Relaxed structures: Pm-3m CsBr(110) on P63/mmc MoTe2(0001)

5 cells of CsBr(110) on 12 of MoTe2(0001), with [1-10] along [1-100]; the film is strained by +1.7% and −0.4% in the plane and −0.4% along its normal. The learned potential PET-MAD placed the film on the substrate, for up to three pairs of terminations. DFT then relaxed up to 6 Å on each side of the interface, with the rest of the substrate held and the rest of the film rigid, and the same atoms of each slab alone.

The interface (30 Br, 30 Cs, 48 Mo and 96 Te atoms), relaxed in r2SCAN+rVV10:
204
Lattice="0 6.1415 0 -21.2749 0 0 0 0 57.6" pbc="T T F"
Te -19.507 1.024 7.065
Te -15.961 1.024 7.065
Te -12.415 1.024 7.065
Te -8.87 1.024 7.065
Te -5.324 1.024 7.065
Te -1.778 1.024 7.065
Te -17.734 4.094 7.065
Te -14.188 4.094 7.065
Te -10.642 4.094 7.065
Te -7.097 4.094 7.065
Te -3.551 4.094 7.065
Te -0.005 4.094 7.065
Mo -17.736 2.048 8.855
Mo -14.19 2.048 8.855
Mo -10.644 2.048 8.855
Mo -7.099 2.048 8.855
Mo -3.553 2.048 8.855
Mo -0.007 2.048 8.855
Mo -19.509 5.119 8.855
Mo -15.963 5.119 8.855
Mo -12.417 5.119 8.855
Mo -8.871 5.119 8.855
Mo -5.326 5.119 8.855
Mo -1.78 5.119 8.855
Te -19.508 1.024 10.648
Te -15.962 1.024 10.648
Te -12.416 1.024 10.648
Te -8.87 1.024 10.648
Te -5.325 1.024 10.648
Te -1.779 1.024 10.648
Te -17.735 4.094 10.648
Te -14.189 4.094 10.648
Te -10.643 4.094 10.648
Te -7.098 4.094 10.648
Te -3.552 4.094 10.648
Te -0.006 4.094 10.648
Te -17.729 2.047 14.126
Te -14.183 2.047 14.126
Te -10.637 2.047 14.126
Te -7.092 2.047 14.126
Te -3.546 2.047 14.126
Te 0 2.047 14.126
Te -19.502 5.118 14.126
Te -15.956 5.118 14.126
Te -12.41 5.118 14.126
Te -8.865 5.118 14.126
Te -5.319 5.118 14.126
Te -1.773 5.118 14.126
Mo -19.502 1.024 15.922
Mo -15.956 1.024 15.922
Mo -12.41 1.024 15.922
Mo -8.865 1.024 15.922
Mo -5.319 1.024 15.922
Mo -1.773 1.024 15.922
Mo -17.729 4.094 15.922
Mo -14.183 4.094 15.922
Mo -10.637 4.094 15.922
Mo -7.092 4.094 15.922
Mo -3.546 4.094 15.922
Mo 0 4.094 15.922
Te -17.729 2.047 17.717
Te -14.183 2.047 17.717
Te -10.637 2.047 17.717
Te -7.092 2.047 17.717
Te -3.546 2.047 17.717
Te 0 2.047 17.717
Te -19.502 5.118 17.717
Te -15.956 5.118 17.717
Te -12.41 5.118 17.717
Te -8.865 5.118 17.717
Te -5.319 5.118 17.717
Te -1.773 5.118 17.717
Te -19.502 1.024 21.246
Te -15.956 1.024 21.246
Te -12.41 1.024 21.246
Te -8.865 1.024 21.246
Te -5.319 1.024 21.246
Te -1.773 1.024 21.246
Te -17.729 4.094 21.246
Te -14.183 4.094 21.246
Te -10.637 4.094 21.246
Te -7.092 4.094 21.246
Te -3.546 4.094 21.246
Te 0 4.094 21.246
Mo -17.729 2.047 23.041
Mo -14.183 2.047 23.041
Mo -10.637 2.047 23.041
Mo -7.092 2.047 23.041
Mo -3.546 2.047 23.041
Mo 0 2.047 23.041
Mo -19.502 5.118 23.041
Mo -15.956 5.118 23.041
Mo -12.41 5.118 23.041
Mo -8.865 5.118 23.041
Mo -5.319 5.118 23.041
Mo -1.773 5.118 23.041
Te -19.502 1.024 24.837
Te -15.956 1.024 24.837
Te -12.41 1.024 24.837
Te -8.865 1.024 24.837
Te -5.319 1.024 24.837
Te -1.773 1.024 24.837
Te -17.729 4.094 24.837
Te -14.183 4.094 24.837
Te -10.637 4.094 24.837
Te -7.092 4.094 24.837
Te -3.546 4.094 24.837
Te 0 4.094 24.837
Te -21.269 2.048 28.325
Te -10.625 2.035 28.331
Te -7.082 2.024 28.339
Te -3.541 2.03 28.335
Te -17.721 2.061 28.321
Te -14.173 2.054 28.324
Te -19.496 5.135 28.318
Te -15.947 5.139 28.318
Te -12.397 5.125 28.322
Te -8.852 5.107 28.33
Te -5.313 5.104 28.332
Te -1.77 5.117 28.324
Mo -19.491 1.039 30.122
Mo -15.949 1.043 30.121
Mo -12.406 1.026 30.126
Mo -8.858 1.006 30.135
Mo -5.309 1.002 30.139
Mo -1.76 1.019 30.129
Mo -21.266 4.1 30.109
Mo -17.721 4.113 30.105
Mo -14.175 4.106 30.107
Mo -10.63 4.087 30.114
Mo -7.083 4.073 30.122
Mo -3.537 4.08 30.117
Te -10.632 2.042 31.917
Te -7.084 2.024 31.924
Te -3.533 2.034 31.92
Te -21.264 2.06 31.912
Te -17.72 2.077 31.911
Te -14.176 2.069 31.912
Te -19.493 5.131 31.902
Te -15.948 5.135 31.901
Te -12.404 5.117 31.907
Te -8.86 5.093 31.919
Te -5.309 5.088 31.923
Te -1.761 5.108 31.911
Br -17.842 0.44 35.459
Br -13.586 0.487 35.462
Br -0.828 0.526 35.461
Br -9.329 0.601 35.472
Br -5.082 0.632 35.467
Cs -19.971 3.537 35.526
Cs -15.714 3.524 35.528
Cs -11.448 3.619 35.53
Cs -7.203 3.712 35.515
Cs -2.966 3.666 35.524
Cs -19.973 0.508 38.455
Cs -15.715 0.5 38.457
Cs -11.461 0.537 38.457
Cs -7.206 0.58 38.459
Cs -2.952 0.558 38.454
Br -17.844 3.57 38.453
Br -13.588 3.585 38.453
Br -9.331 3.633 38.455
Br -5.08 3.646 38.454
Br -0.825 3.603 38.452
Br -17.844 0.536 41.461
Br -13.589 0.536 41.461
Br -9.334 0.536 41.461
Br -5.079 0.536 41.461
Br -0.824 0.536 41.461
Cs -19.971 3.607 41.461
Cs -15.716 3.607 41.461
Cs -11.461 3.607 41.461
Cs -7.206 3.607 41.461
Cs -2.951 3.607 41.461
Cs -19.971 0.536 44.47
Cs -15.716 0.536 44.47
Cs -11.461 0.536 44.47
Cs -7.206 0.536 44.47
Cs -2.951 0.536 44.47
Br -17.844 3.607 44.47
Br -13.589 3.607 44.47
Br -9.334 3.607 44.47
Br -5.079 3.607 44.47
Br -0.824 3.607 44.47
Br -17.853 0.534 47.496
Br -13.598 0.534 47.496
Br -9.343 0.534 47.496
Br -5.088 0.534 47.496
Br -0.833 0.534 47.496
Cs -19.96 3.616 47.489
Cs -15.705 3.616 47.489
Cs -11.45 3.616 47.489
Cs -7.195 3.616 47.489
Cs -2.94 3.616 47.489
Cs -19.971 0.536 50.488
Cs -15.716 0.536 50.488
Cs -11.461 0.536 50.488
Cs -7.206 0.536 50.488
Cs -2.951 0.536 50.488
Br -17.844 3.602 50.501
Br -13.589 3.602 50.501
Br -9.334 3.602 50.501
Br -5.079 3.602 50.501
Br -0.824 3.602 50.501

The strained slab of Pm-3m CsBr(110) alone (30 Br and 30 Cs atoms), relaxed in r2SCAN+rVV10:
60
Lattice="0 6.1415 0 -21.2749 0 0 0 0 28.8" pbc="T T F"
Br -17.849 0.524 6.857
Br -13.593 0.527 6.855
Br -9.335 0.53 6.85
Br -5.079 0.527 6.859
Br -0.83 0.53 6.856
Cs -19.971 3.603 6.875
Cs -15.718 3.603 6.871
Cs -11.46 3.597 6.864
Cs -7.2 3.611 6.872
Cs -2.943 3.603 6.866
Cs -19.971 0.531 9.876
Cs -15.712 0.527 9.876
Cs -11.459 0.537 9.878
Cs -7.205 0.527 9.874
Cs -2.957 0.529 9.883
Br -17.845 3.596 9.863
Br -13.585 3.604 9.859
Br -9.333 3.602 9.859
Br -5.078 3.6 9.867
Br -0.824 3.599 9.863
Br -17.844 0.534 12.91
Br -13.589 0.534 12.91
Br -9.334 0.534 12.91
Br -5.079 0.534 12.91
Br -0.824 0.534 12.91
Cs -19.971 3.604 12.91
Cs -15.716 3.604 12.91
Cs -11.461 3.604 12.91
Cs -7.207 3.604 12.91
Cs -2.952 3.604 12.91
Cs -19.971 0.534 15.919
Cs -15.716 0.534 15.919
Cs -11.461 0.534 15.919
Cs -7.207 0.534 15.919
Cs -2.952 0.534 15.919
Br -17.844 3.604 15.919
Br -13.589 3.604 15.919
Br -9.334 3.604 15.919
Br -5.079 3.604 15.919
Br -0.824 3.604 15.919
Br -17.853 0.531 18.944
Br -13.598 0.531 18.944
Br -9.343 0.531 18.944
Br -5.088 0.531 18.944
Br -0.833 0.531 18.944
Cs -19.961 3.613 18.938
Cs -15.706 3.613 18.938
Cs -11.451 3.613 18.938
Cs -7.196 3.613 18.938
Cs -2.941 3.613 18.938
Cs -19.971 0.533 21.937
Cs -15.716 0.533 21.937
Cs -11.461 0.533 21.937
Cs -7.206 0.533 21.937
Cs -2.951 0.533 21.937
Br -17.845 3.6 21.95
Br -13.59 3.6 21.95
Br -9.335 3.6 21.95
Br -5.08 3.6 21.95
Br -0.825 3.6 21.95
